Relaxed crystal structures

Pb3EuSe4 (Cmmm), relaxed in r2SCAN+rVV10:
{"group": "Cmmm", "cell": {"a": 8.697, "b": 12.286, "c": 4.337}, "sites": [["Pb", "2a", 0, 0, 0], ["Pb", "4f", 0.25, 0.25, 0.5], ["Eu", "2b", 0.5, 0, 0], ["Se", "4h", 0.2542, 0, 0.5], ["Se", "4i", 0, 0.2519, 0]]}

Eu3PbO (Pm-3m), relaxed in r2SCAN+rVV10:
{"group": "Pm-3m", "cell": {"a": 4.996}, "sites": [["Pb", "1a", 0, 0, 0], ["O", "1b", 0.5, 0.5, 0.5], ["Eu", "3c", 0, 0.5, 0.5]]}

EuHgPb (P63mc), relaxed in r2SCAN+rVV10:
{"group": "P6_3mc", "cell": {"a": 4.988, "c": 7.898}, "sites": [["Eu", "2a", 0, 0, 0], ["Hg", "2b", "1/3", "2/3", 0.3093], ["Pb", "2b", "1/3", "2/3", 0.7152]]}

EuPb (P4/mmm), relaxed in r2SCAN+rVV10:
{"group": "P4/mmm", "cell": {"a": 3.632, "c": 4.613}, "sites": [["Eu", "1a", 0, 0, 0], ["Pb", "1d", 0.5, 0.5, 0.5]]}

Ca2EuPbO (P4/mmm), relaxed in r2SCAN+rVV10:
{"group": "P4/mmm", "cell": {"a": 4.85, "c": 4.976}, "sites": [["Pb", "1a", 0, 0, 0], ["O", "1d", 0.5, 0.5, 0.5], ["Eu", "1c", 0.5, 0.5, 0], ["Ca", "2e", 0, 0.5, 0.5]]}

Li2EuPb (Fm-3m), relaxed in r2SCAN+rVV10:
{"group": "Fm-3m", "cell": {"a": 7.074}, "sites": [["Pb", "4a", 0, 0, 0], ["Eu", "4b", 0.5, 0.5, 0.5], ["Li", "8c", 0.25, 0.25, 0.25]]}

Li4CaEuPb2 (R-3m), relaxed in r2SCAN+rVV10:
{"group": "R-3m", "cell": {"a": 4.965, "c": 24.356}, "sites": [["Eu", "3a", 0, 0, 0], ["Ca", "3b", 0, 0, 0.5], ["Pb", "6c", 0, 0, 0.2495], ["Li", "6c", 0, 0, 0.1266], ["Li", "6c", 0, 0, 0.3768]]}

Li2SrPb (Fm-3m), relaxed in r2SCAN+rVV10:
{"group": "Fm-3m", "cell": {"a": 7.206}, "sites": [["Pb", "4a", 0, 0, 0], ["Sr", "4b", 0.5, 0.5, 0.5], ["Li", "8c", 0.25, 0.25, 0.25]]}

Li2YbPb (Fm-3m), relaxed in r2SCAN+rVV10:
{"group": "Fm-3m", "cell": {"a": 6.901}, "sites": [["Pb", "4a", 0, 0, 0], ["Yb", "4b", 0.5, 0.5, 0.5], ["Li", "8c", 0.25, 0.25, 0.25]]}

Li4CaEuPb2 (P4/mmm), relaxed in r2SCAN+rVV10:
{"group": "P4/mmm", "cell": {"a": 4.966, "c": 7.029}, "sites": [["Eu", "1a", 0, 0, 0], ["Ca", "1d", 0.5, 0.5, 0.5], ["Pb", "1c", 0.5, 0.5, 0], ["Pb", "1b", 0, 0, 0.5], ["Li", "4i", 0, 0.5, 0.2529]]}

Sr2EuPbO (P4/mmm), relaxed in r2SCAN+rVV10:
{"group": "P4/mmm", "cell": {"a": 5.116, "c": 5.078}, "sites": [["Pb", "1a", 0, 0, 0], ["O", "1d", 0.5, 0.5, 0.5], ["Eu", "1c", 0.5, 0.5, 0], ["Sr", "2e", 0, 0.5, 0.5]]}

Li2MgPb (Fm-3m), relaxed in r2SCAN+rVV10:
{"group": "Fm-3m", "cell": {"a": 6.739}, "sites": [["Pb", "4a", 0, 0, 0], ["Mg", "4b", 0.5, 0.5, 0.5], ["Li", "8c", 0.25, 0.25, 0.25]]}

Yb3PbO (Pm-3m), relaxed in r2SCAN+rVV10:
{"group": "Pm-3m", "cell": {"a": 4.758}, "sites": [["Pb", "1a", 0, 0, 0], ["O", "1b", 0.5, 0.5, 0.5], ["Yb", "3c", 0, 0.5, 0.5]]}

EuPb3 (Pm-3m), relaxed in r2SCAN+rVV10:
{"group": "Pm-3m", "cell": {"a": 4.89}, "sites": [["Eu", "1a", 0, 0, 0], ["Pb", "3c", 0, 0.5, 0.5]]}
